Relaxed structures from a DFT study of Mn on Ni's site at the antiphase boundary on (110) in NiAl (Pm-3m)

They can include metastable forms and reference structures, such as a clean host or a free molecule. Learned potentials proposed many of the starting structures, and made any amorphous part.

A guest at one site (Al72MnNi71, net moment 3.5 μB), relaxed in r2SCAN:
144
Lattice="0 8.1003 0 -8.5917 0 0 -1.4319 -2.842 24.3886" pbc="T T T"
Al -7.128 0.414 0.896
Al -4.301 0.416 0.947
Al -1.474 0.414 0.896
Ni -5.724 2.446 0.945
Ni -2.879 2.446 0.945
Al -7.166 4.465 0.949
Al -4.301 4.465 0.945
Al -1.436 4.465 0.949
Ni -5.722 6.484 0.941
Ni -2.88 6.485 0.941
Ni -8.597 2.412 0.978
Ni -8.597 6.516 0.972
Mn -8.596 0.416 2.977
Ni -5.753 0.415 2.981
Ni -2.849 0.415 2.98
Al -4.301 2.434 2.98
Al -7.128 2.488 2.982
Al -1.474 2.489 2.981
Ni -8.597 4.465 2.98
Ni -5.712 4.465 2.981
Ni -2.89 4.466 2.98
Al -7.129 6.445 2.976
Al -1.473 6.445 2.975
Al -4.301 6.5 2.977
Al -4.301 0.425 5.015
Ni -8.598 2.426 4.982
Ni -5.722 2.456 5.014
Ni -2.881 2.456 5.014
Al -7.166 4.475 5.013
Al -4.301 4.477 5.016
Al -1.437 4.476 5.013
Ni -8.597 6.526 4.977
Ni -5.724 6.496 5.01
Ni -2.877 6.496 5.009
Al -7.131 0.427 5.064
Al -1.471 0.427 5.063
Al -7.167 2.459 7.034
Al -4.301 2.457 7.04
Al -1.436 2.459 7.034
Ni -8.598 4.487 7.022
Ni -5.732 4.488 7.041
Ni -2.872 4.487 7.042
Al -7.167 6.502 7.031
Al -4.301 6.505 7.037
Al -1.435 6.502 7.031
Ni -8.598 0.436 7.066
Ni -5.727 0.437 7.062
Ni -2.877 0.437 7.063
Al -7.164 0.407 9.079
Al -4.301 0.407 9.083
Al -1.439 0.407 9.079
Ni -8.598 2.429 9.061
Ni -5.736 2.433 9.061
Ni -2.867 2.433 9.061
Al -7.168 4.457 9.065
Al -4.301 4.457 9.07
Al -1.434 4.458 9.065
Ni -8.597 6.485 9.057
Ni -5.736 6.481 9.059
Ni -2.868 6.481 9.058
Al -7.165 2.431 11.044
Al -4.302 2.431 11.043
Al -1.437 2.431 11.044
Al -7.166 6.479 11.042
Al -4.301 6.479 11.042
Al -1.437 6.479 11.042
Ni -8.596 0.399 11.083
Ni -5.732 0.397 11.085
Ni -2.869 0.398 11.085
Ni -8.596 4.449 11.074
Ni -5.735 4.449 11.074
Ni -2.866 4.45 11.073
Ni -7.166 -0.378 13.202
Ni -4.3 -0.377 13.202
Ni -1.435 -0.378 13.201
Al -8.596 1.643 13.237
Al -5.732 1.642 13.238
Al -2.868 1.642 13.238
Ni -7.164 3.675 13.2
Ni -4.3 3.675 13.197
Ni -1.437 3.675 13.199
Al -8.596 5.692 13.234
Al -5.732 5.693 13.233
Al -2.868 5.693 13.234
Al -8.597 -0.384 15.206
Al -5.732 -0.385 15.206
Al -2.867 -0.385 15.206
Ni -7.163 1.641 15.222
Ni -4.3 1.639 15.222
Ni -1.436 1.641 15.222
Al -8.596 3.665 15.205
Al -5.732 3.665 15.204
Al -2.868 3.665 15.205
Ni -7.163 5.691 15.217
Ni -4.301 5.69 15.217
Ni -1.436 5.691 15.217
Ni -7.163 -0.415 17.23
Ni -4.299 -0.415 17.231
Ni -1.436 -0.417 17.232
Al -8.597 1.616 17.245
Al -5.732 1.617 17.247
Al -2.868 1.616 17.245
Ni -7.164 3.635 17.229
Ni -4.3 3.635 17.228
Ni -1.436 3.636 17.231
Al -8.596 5.667 17.239
Al -5.732 5.667 17.24
Al -2.868 5.667 17.239
Al -8.596 -0.404 19.258
Al -5.732 -0.404 19.258
Al -2.868 -0.404 19.259
Ni -7.167 1.621 19.272
Ni -4.298 1.621 19.271
Ni -1.436 1.621 19.272
Al -8.596 3.645 19.257
Al -5.732 3.645 19.257
Al -2.868 3.645 19.257
Ni -7.164 5.671 19.259
Ni -4.3 5.671 19.259
Ni -1.436 5.671 19.26
Al -8.595 -2.424 21.278
Al -5.733 -2.424 21.274
Al -2.87 -2.424 21.278
Ni -7.166 -0.396 21.283
Ni -4.299 -0.396 21.282
Ni -1.437 -0.4 21.284
Al -8.6 1.626 21.293
Al -5.733 1.626 21.288
Al -2.866 1.626 21.293
Ni -7.167 3.652 21.281
Ni -4.299 3.652 21.281
Ni -1.437 3.656 21.28
Ni -7.156 -2.426 23.29
Ni -4.309 -2.427 23.291
Ni -1.436 -2.427 23.287
Al -8.598 -0.398 23.31
Al -5.733 -0.4 23.305
Al -2.867 -0.398 23.311
Ni -7.163 1.624 23.312
Ni -4.302 1.623 23.312
Ni -1.437 1.623 23.331
Al -8.598 3.646 23.308
Al -5.733 3.647 23.303
Al -2.867 3.645 23.308

A guest at one site (Al72MnNi71, net moment 3.8 μB), relaxed in r2SCAN:
144
Lattice="0 8.1003 0 -8.5917 0 0 -1.4319 -2.842 24.3886" pbc="T T T"
Al -7.165 0.417 0.949
Al -4.301 0.417 0.948
Al -1.437 0.417 0.949
Ni -8.597 2.441 0.952
Ni -5.732 2.442 0.953
Ni -2.869 2.442 0.954
Al -7.165 4.466 0.953
Al -4.301 4.467 0.954
Al -1.437 4.466 0.952
Ni -8.597 6.492 0.954
Ni -5.733 6.492 0.953
Ni -2.868 6.492 0.953
Ni -8.597 0.41 2.971
Ni -5.733 0.407 2.97
Ni -2.869 0.408 2.971
Al -7.165 2.435 2.973
Al -4.301 2.435 2.974
Al -1.437 2.435 2.974
Ni -8.597 4.458 2.978
Ni -5.736 4.458 2.979
Ni -2.867 4.459 2.979
Al -7.166 6.485 2.974
Al -4.301 6.484 2.972
Al -1.435 6.485 2.974
Al -7.165 0.41 4.996
Al -4.302 0.41 4.992
Al -1.437 0.41 4.996
Ni -8.597 2.435 4.992
Ni -5.735 2.436 4.994
Ni -2.868 2.436 4.993
Al -7.167 4.46 5.005
Al -4.302 4.46 5.001
Al -1.436 4.46 5.005
Ni -8.597 6.485 4.997
Ni -5.736 6.484 4.989
Ni -2.867 6.484 4.989
Ni -8.598 0.414 7.019
Ni -5.727 0.416 7.015
Ni -2.877 0.416 7.014
Al -7.165 2.436 7.019
Al -4.301 2.435 7.018
Al -1.438 2.436 7.018
Ni -8.598 4.462 7.042
Ni -5.732 4.466 7.029
Ni -2.872 4.466 7.029
Al -7.168 6.482 7.02
Al -4.302 6.485 7.008
Al -1.434 6.482 7.02
Al -7.144 0.387 9.018
Al -1.46 0.387 9.016
Ni -5.729 2.411 9.048
Ni -2.875 2.411 9.047
Ni -5.72 6.459 9.029
Ni -2.882 6.459 9.029
Al -4.302 0.387 9.061
Ni -8.597 2.4 9.054
Al -7.161 4.433 9.055
Al -4.302 4.432 9.053
Al -1.442 4.432 9.055
Ni -8.598 6.472 9.079
Al -4.301 2.383 11.039
Al -7.155 2.458 11.042
Al -1.448 2.458 11.041
Al -7.098 6.373 11.028
Al -1.506 6.372 11.028
Al -4.302 6.477 11.031
Ni -5.777 0.381 11.07
Ni -2.824 0.381 11.069
Ni -8.596 4.436 11.068
Ni -5.693 4.417 11.077
Ni -2.91 4.417 11.078
Mn -8.599 0.3 11.175
Ni -7.176 -0.373 13.194
Ni -4.3 -0.354 13.186
Ni -1.425 -0.375 13.194
Al -5.75 1.65 13.237
Al -2.849 1.649 13.237
Ni -7.149 3.718 13.204
Ni -4.301 3.655 13.207
Ni -1.452 3.717 13.204
Al -8.596 5.717 13.229
Al -5.71 5.703 13.246
Al -2.89 5.703 13.247
Al -8.595 1.72 13.293
Al -8.596 -0.364 15.212
Al -5.728 -0.364 15.21
Al -2.872 -0.364 15.21
Ni -7.156 1.664 15.244
Ni -4.299 1.658 15.218
Ni -1.444 1.664 15.244
Al -8.596 3.697 15.215
Al -5.73 3.683 15.216
Al -2.87 3.683 15.216
Ni -7.155 5.715 15.227
Ni -4.3 5.709 15.235
Ni -1.444 5.715 15.227
Ni -7.163 -0.392 17.235
Ni -4.299 -0.392 17.236
Ni -1.436 -0.391 17.235
Ni -7.16 3.666 17.241
Ni -4.299 3.658 17.245
Ni -1.438 3.666 17.241
Al -8.596 5.691 17.248
Al -8.596 1.643 17.255
Al -5.729 1.639 17.255
Al -2.872 1.639 17.255
Al -5.731 5.69 17.254
Al -2.869 5.69 17.253
Al -8.596 -0.388 19.265
Al -5.732 -0.388 19.266
Al -2.868 -0.388 19.266
Ni -7.164 1.636 19.277
Ni -4.3 1.638 19.279
Ni -1.436 1.636 19.277
Al -8.596 3.661 19.268
Al -5.733 3.662 19.269
Al -2.867 3.662 19.269
Ni -7.165 5.686 19.273
Ni -4.3 5.688 19.277
Ni -1.435 5.686 19.272
Al -8.597 -2.414 21.293
Al -5.733 -2.413 21.293
Al -2.868 -2.413 21.293
Ni -7.165 -0.389 21.292
Ni -4.3 -0.386 21.292
Ni -1.435 -0.389 21.291
Al -8.596 1.636 21.295
Al -5.734 1.636 21.296
Al -2.867 1.636 21.296
Ni -7.165 3.663 21.296
Ni -4.3 3.664 21.292
Ni -1.436 3.663 21.295
Ni -7.164 -2.419 23.312
Ni -4.301 -2.42 23.313
Ni -1.436 -2.418 23.312
Al -8.596 -0.393 23.316
Al -5.732 -0.394 23.316
Al -2.869 -0.394 23.316
Ni -7.164 1.633 23.317
Ni -4.301 1.631 23.316
Ni -1.437 1.631 23.318
Al -8.597 3.656 23.318
Al -5.732 3.656 23.317
Al -2.869 3.656 23.317

A guest at one site (Al72MnNi71, net moment 3.4 μB), relaxed in r2SCAN:
144
Lattice="0 8.1003 0 -8.5917 0 0 -1.4319 -2.842 24.3886" pbc="T T T"
Al -7.165 0.424 0.95
Al -4.301 0.424 0.95
Al -1.437 0.424 0.95
Ni -8.597 2.449 0.944
Ni -5.733 2.45 0.943
Ni -2.869 2.451 0.944
Al -7.165 4.476 0.948
Al -4.301 4.476 0.947
Al -1.437 4.476 0.948
Ni -8.597 6.5 0.957
Ni -5.736 6.5 0.957
Ni -2.867 6.501 0.956
Ni -8.597 0.43 2.973
Ni -5.735 0.425 2.974
Ni -2.867 0.425 2.974
Al -7.164 2.453 2.964
Al -4.301 2.452 2.958
Al -1.438 2.453 2.964
Ni -8.597 4.474 2.969
Ni -5.735 4.478 2.969
Ni -2.867 4.477 2.968
Al -7.168 6.504 2.981
Al -4.301 6.504 2.975
Al -1.434 6.504 2.981
Al -7.167 0.435 5.002
Al -4.302 0.437 4.999
Al -1.436 0.435 5.002
Ni -8.597 2.464 4.972
Ni -5.724 2.463 4.972
Ni -2.879 2.463 4.972
Al -7.166 4.493 4.997
Al -4.301 4.49 4.99
Al -1.436 4.493 4.997
Ni -8.597 6.515 5.022
Ni -5.732 6.515 4.999
Ni -2.87 6.515 5
Ni -5.729 0.446 7.031
Ni -2.875 0.446 7.03
Al -7.124 2.475 6.967
Al -4.301 2.466 7.015
Al -1.479 2.475 6.965
Ni -5.716 4.51 7.018
Ni -2.888 4.51 7.018
Al -7.166 6.516 7.025
Al -4.302 6.523 7.022
Al -1.436 6.516 7.025
Ni -8.598 0.481 7.062
Ni -8.597 4.472 7.052
Mn -8.597 2.425 9.024
Ni -2.859 2.428 9.05
Al -7.13 0.365 9.077
Al -4.301 0.408 9.069
Al -1.472 0.364 9.077
Ni -5.743 2.428 9.051
Al -4.301 4.45 9.062
Al -7.13 4.491 9.058
Al -1.471 4.491 9.058
Ni -8.597 6.478 9.053
Ni -5.718 6.478 9.059
Ni -2.885 6.478 9.058
Al -4.301 2.419 11.043
Ni -8.595 4.411 11.048
Al -7.172 6.469 11.049
Al -1.43 6.469 11.048
Ni -8.597 0.412 11.061
Ni -5.716 0.377 11.093
Ni -2.884 0.376 11.093
Al -7.136 2.415 11.083
Al -1.467 2.415 11.082
Ni -5.728 4.443 11.08
Ni -2.873 4.443 11.08
Al -4.301 6.464 11.05
Ni -7.171 -0.388 13.202
Ni -4.301 -0.399 13.215
Ni -1.429 -0.389 13.202
Al -8.596 1.631 13.249
Ni -7.158 3.662 13.213
Ni -4.3 3.661 13.205
Ni -1.443 3.661 13.212
Al -8.596 5.671 13.231
Al -5.733 5.681 13.24
Al -2.866 5.682 13.24
Al -5.726 1.624 13.25
Al -2.874 1.623 13.25
Al -8.596 -0.398 15.211
Al -5.734 -0.399 15.213
Al -2.865 -0.399 15.213
Ni -7.163 1.627 15.23
Ni -4.3 1.627 15.23
Ni -1.437 1.628 15.23
Al -8.596 3.653 15.214
Al -5.731 3.654 15.215
Al -2.869 3.654 15.215
Ni -7.166 5.679 15.221
Ni -4.3 5.678 15.226
Ni -1.434 5.679 15.222
Ni -7.165 -0.426 17.236
Ni -4.299 -0.422 17.236
Ni -1.435 -0.426 17.237
Ni -7.164 3.625 17.239
Ni -4.3 3.629 17.238
Ni -1.435 3.625 17.239
Al -8.596 5.657 17.249
Al -5.733 5.658 17.249
Al -2.867 5.658 17.249
Al -8.596 1.608 17.251
Al -5.732 1.608 17.253
Al -2.868 1.608 17.253
Al -8.596 -0.409 19.264
Al -5.732 -0.408 19.263
Al -2.869 -0.408 19.264
Ni -7.165 1.617 19.276
Ni -4.3 1.618 19.275
Ni -1.436 1.616 19.274
Al -8.596 3.642 19.267
Al -5.733 3.642 19.266
Al -2.868 3.642 19.266
Ni -7.164 5.668 19.274
Ni -4.3 5.667 19.273
Ni -1.437 5.668 19.273
Al -8.597 -2.423 21.292
Al -5.732 -2.423 21.292
Al -2.869 -2.424 21.292
Ni -7.164 -0.396 21.287
Ni -4.301 -0.397 21.289
Ni -1.437 -0.395 21.288
Al -8.597 1.628 21.292
Al -5.732 1.627 21.292
Al -2.868 1.628 21.292
Ni -7.164 3.655 21.292
Ni -4.301 3.653 21.292
Ni -1.437 3.655 21.293
Ni -7.164 -2.421 23.313
Ni -4.301 -2.42 23.313
Ni -1.437 -2.42 23.315
Al -8.597 -0.395 23.311
Al -5.733 -0.395 23.311
Al -2.869 -0.395 23.311
Ni -7.164 1.63 23.311
Ni -4.301 1.63 23.312
Ni -1.437 1.628 23.313
Al -8.597 3.655 23.317
Al -5.733 3.655 23.318
Al -2.868 3.655 23.317

A guest at one site (Al72MnNi71, net moment 3.8 μB), relaxed in r2SCAN:
144
Lattice="0 8.1003 0 -8.5917 0 0 -1.4319 -2.842 24.3886" pbc="T T T"
Al -7.163 0.421 0.941
Al -4.301 0.422 0.936
Al -1.438 0.421 0.941
Ni -8.597 2.443 0.946
Ni -5.735 2.449 0.946
Ni -2.866 2.449 0.946
Al -4.301 4.472 0.949
Ni -8.597 6.5 0.948
Ni -5.735 6.496 0.948
Ni -2.867 6.496 0.948
Al -7.168 4.472 0.954
Al -1.434 4.472 0.953
Ni -8.596 0.422 2.956
Ni -5.724 0.421 2.957
Ni -2.877 0.421 2.957
Al -4.301 2.449 2.963
Al -7.167 2.451 2.97
Al -1.435 2.451 2.97
Ni -8.597 4.472 2.994
Ni -5.733 4.471 2.977
Ni -2.869 4.471 2.977
Al -7.167 6.495 2.972
Al -4.301 6.496 2.965
Al -1.434 6.495 2.973
Al -7.128 0.428 4.952
Al -4.301 0.427 5.001
Al -1.474 0.428 4.952
Ni -8.597 2.426 5.018
Ni -5.722 2.457 4.983
Ni -2.881 2.458 4.983
Al -7.166 4.478 5.002
Al -4.301 4.478 4.999
Al -1.436 4.478 5.002
Ni -8.597 6.534 5.026
Ni -5.722 6.498 4.987
Ni -2.879 6.498 4.987
Mn -8.595 0.43 7.048
Ni -5.756 0.435 7.039
Ni -2.849 0.435 7.038
Al -4.301 2.444 7.023
Al -7.127 2.503 7.021
Al -1.475 2.502 7.021
Ni -8.598 4.486 7.036
Ni -5.709 4.483 7.038
Ni -2.893 4.484 7.037
Al -7.125 6.455 7.028
Al -4.301 6.513 7.026
Al -1.477 6.456 7.028
Ni -8.597 2.393 9.03
Ni -8.597 6.505 9.035
Al -7.12 0.396 9.128
Al -4.301 0.401 9.073
Al -1.482 0.397 9.126
Ni -5.726 2.429 9.061
Ni -2.877 2.429 9.061
Al -4.301 4.447 9.073
Al -7.167 4.451 9.069
Al -1.435 4.451 9.069
Ni -5.719 6.468 9.068
Ni -2.883 6.468 9.067
Al -7.169 2.428 11.044
Al -4.301 2.424 11.049
Al -1.434 2.427 11.044
Al -7.166 6.468 11.046
Al -1.436 6.468 11.046
Ni -8.597 0.393 11.095
Ni -5.721 0.388 11.101
Ni -2.881 0.388 11.101
Ni -8.597 4.447 11.065
Ni -5.733 4.441 11.077
Ni -2.868 4.44 11.077
Al -4.301 6.468 11.052
Ni -7.165 -0.384 13.207
Ni -4.301 -0.383 13.209
Ni -1.437 -0.384 13.207
Al -8.596 1.638 13.241
Al -5.733 1.64 13.244
Al -2.867 1.64 13.244
Ni -7.166 3.673 13.198
Ni -4.301 3.67 13.204
Ni -1.435 3.673 13.198
Al -8.596 5.688 13.238
Al -5.733 5.688 13.24
Al -2.868 5.688 13.24
Al -8.596 -0.389 15.211
Al -5.733 -0.388 15.212
Al -2.868 -0.388 15.212
Ni -7.166 1.636 15.226
Ni -4.3 1.638 15.226
Ni -1.434 1.636 15.225
Al -8.596 3.661 15.208
Al -5.734 3.662 15.208
Al -2.867 3.662 15.208
Ni -7.165 5.686 15.223
Ni -4.3 5.688 15.223
Ni -1.436 5.686 15.224
Ni -7.164 -0.416 17.236
Ni -4.3 -0.414 17.236
Ni -1.435 -0.416 17.235
Al -8.596 1.617 17.249
Al -5.733 1.617 17.249
Al -2.868 1.617 17.249
Ni -7.164 3.636 17.234
Ni -4.3 3.636 17.231
Ni -1.436 3.636 17.233
Al -8.596 5.666 17.247
Al -5.732 5.667 17.246
Al -2.869 5.667 17.247
Al -8.597 -0.402 19.263
Al -5.732 -0.402 19.263
Al -2.868 -0.402 19.263
Ni -7.164 1.624 19.273
Ni -4.3 1.622 19.273
Ni -1.437 1.623 19.273
Al -8.597 3.647 19.262
Al -5.732 3.647 19.262
Al -2.868 3.647 19.262
Ni -7.164 5.674 19.269
Ni -4.301 5.672 19.269
Ni -1.437 5.673 19.269
Al -8.597 -2.421 21.286
Al -5.733 -2.421 21.287
Al -2.869 -2.421 21.286
Ni -7.164 -0.394 21.288
Ni -4.301 -0.394 21.289
Ni -1.437 -0.395 21.289
Al -8.597 1.63 21.291
Al -5.733 1.63 21.293
Al -2.868 1.63 21.291
Ni -7.165 3.656 21.288
Ni -4.301 3.656 21.288
Ni -1.437 3.658 21.29
Ni -7.165 -2.421 23.303
Ni -4.3 -2.42 23.303
Ni -1.437 -2.421 23.305
Al -8.596 -0.395 23.312
Al -5.733 -0.395 23.312
Al -2.868 -0.395 23.312
Ni -7.167 1.629 23.314
Ni -4.298 1.629 23.314
Ni -1.437 1.628 23.314
Al -8.596 3.654 23.312
Al -5.733 3.654 23.312
Al -2.869 3.654 23.312

A guest at one site (Al72MnNi71, net moment 3.7 μB), relaxed in r2SCAN:
144
Lattice="0 8.1003 0 -8.5917 0 0 -1.4319 -2.842 24.3886" pbc="T T T"
Al -7.127 0.37 0.954
Al -4.301 0.425 0.954
Al -1.474 0.371 0.954
Mn -8.597 2.441 0.953
Ni -5.752 2.442 0.956
Ni -2.85 2.442 0.955
Al -7.128 4.513 0.954
Al -4.301 4.459 0.953
Al -1.474 4.513 0.953
Ni -8.597 6.492 0.956
Ni -5.711 6.492 0.958
Ni -2.891 6.493 0.957
Ni -8.597 0.441 2.961
Ni -5.722 0.408 2.994
Ni -2.879 0.409 2.994
Al -7.128 2.441 3.036
Al -4.3 2.441 2.986
Al -1.473 2.441 3.035
Ni -8.597 4.437 2.959
Ni -5.723 4.469 2.993
Ni -2.879 4.469 2.993
Al -7.166 6.491 2.983
Al -4.301 6.491 2.987
Al -1.435 6.491 2.983
Al -7.167 0.419 5.016
Al -4.301 0.421 5.022
Al -1.435 0.419 5.016
Ni -8.597 2.447 5.026
Ni -5.724 2.447 5.023
Ni -2.878 2.447 5.024
Al -7.167 4.476 5.015
Al -4.301 4.474 5.022
Al -1.435 4.476 5.015
Ni -8.597 6.497 4.984
Ni -5.732 6.497 5.003
Ni -2.87 6.497 5.003
Ni -8.597 0.437 7.047
Ni -5.736 0.432 7.048
Ni -2.867 0.432 7.048
Al -7.163 2.453 7.038
Al -4.301 2.452 7.043
Al -1.439 2.453 7.038
Ni -8.598 4.481 7.047
Ni -5.736 4.485 7.047
Ni -2.867 4.485 7.047
Al -7.168 6.503 7.025
Al -4.301 6.503 7.03
Al -1.434 6.503 7.025
Al -7.166 0.405 9.07
Al -4.301 0.406 9.07
Al -1.437 0.406 9.071
Ni -8.597 2.431 9.06
Ni -5.734 2.43 9.062
Ni -2.868 2.43 9.063
Al -7.166 4.457 9.071
Al -4.301 4.456 9.071
Al -1.437 4.457 9.071
Ni -8.598 6.481 9.052
Ni -5.735 6.481 9.052
Ni -2.867 6.481 9.052
Al -7.165 2.43 11.043
Al -4.302 2.43 11.043
Al -1.437 2.429 11.043
Al -7.166 6.479 11.039
Al -4.301 6.479 11.037
Al -1.437 6.48 11.039
Ni -8.596 0.4 11.074
Ni -5.733 0.398 11.075
Ni -2.869 0.398 11.076
Ni -8.597 4.448 11.076
Ni -5.733 4.448 11.076
Ni -2.868 4.448 11.077
Ni -7.165 -0.376 13.194
Ni -4.301 -0.377 13.195
Ni -1.436 -0.376 13.194
Al -8.596 1.643 13.234
Al -5.732 1.642 13.233
Al -2.868 1.643 13.234
Ni -7.164 3.674 13.199
Ni -4.301 3.673 13.2
Ni -1.436 3.673 13.2
Al -8.596 5.692 13.232
Al -5.732 5.693 13.232
Al -2.868 5.692 13.232
Al -8.596 -0.385 15.199
Al -5.732 -0.385 15.199
Al -2.868 -0.385 15.199
Ni -7.163 1.64 15.217
Ni -4.3 1.64 15.218
Ni -1.436 1.639 15.219
Al -8.596 3.665 15.205
Al -5.732 3.665 15.206
Al -2.868 3.665 15.204
Ni -7.164 5.69 15.216
Ni -4.3 5.691 15.216
Ni -1.436 5.692 15.217
Ni -7.164 -0.414 17.219
Ni -4.299 -0.414 17.22
Ni -1.436 -0.414 17.222
Al -8.596 1.618 17.241
Al -5.733 1.619 17.241
Al -2.868 1.618 17.241
Ni -7.166 3.636 17.232
Ni -4.297 3.637 17.232
Ni -1.436 3.636 17.232
Al -8.596 5.667 17.24
Al -5.732 5.667 17.24
Al -2.868 5.667 17.24
Al -8.594 -0.403 19.249
Al -5.732 -0.403 19.244
Al -2.87 -0.403 19.249
Ni -7.166 1.624 19.263
Ni -4.298 1.624 19.262
Ni -1.437 1.619 19.263
Al -8.599 3.647 19.263
Al -5.732 3.647 19.258
Al -2.866 3.647 19.263
Ni -7.166 5.671 19.263
Ni -4.298 5.671 19.262
Ni -1.437 5.675 19.262
Al -8.599 -2.425 21.285
Al -5.733 -2.424 21.279
Al -2.867 -2.425 21.284
Ni -7.156 -0.395 21.265
Ni -4.31 -0.395 21.266
Ni -1.436 -0.395 21.264
Al -8.599 1.631 21.284
Al -5.733 1.63 21.278
Al -2.867 1.631 21.284
Ni -7.164 3.655 21.288
Ni -4.301 3.655 21.288
Ni -1.437 3.655 21.306
Ni -7.154 -2.429 23.301
Ni -4.311 -2.429 23.301
Ni -1.437 -2.396 23.335
Al -8.558 -0.398 23.259
Al -5.733 -0.399 23.31
Al -2.908 -0.398 23.258
Ni -7.154 1.632 23.301
Ni -4.312 1.632 23.3
Ni -1.437 1.599 23.335
Al -8.597 3.652 23.313
Al -5.733 3.652 23.31
Al -2.868 3.652 23.313
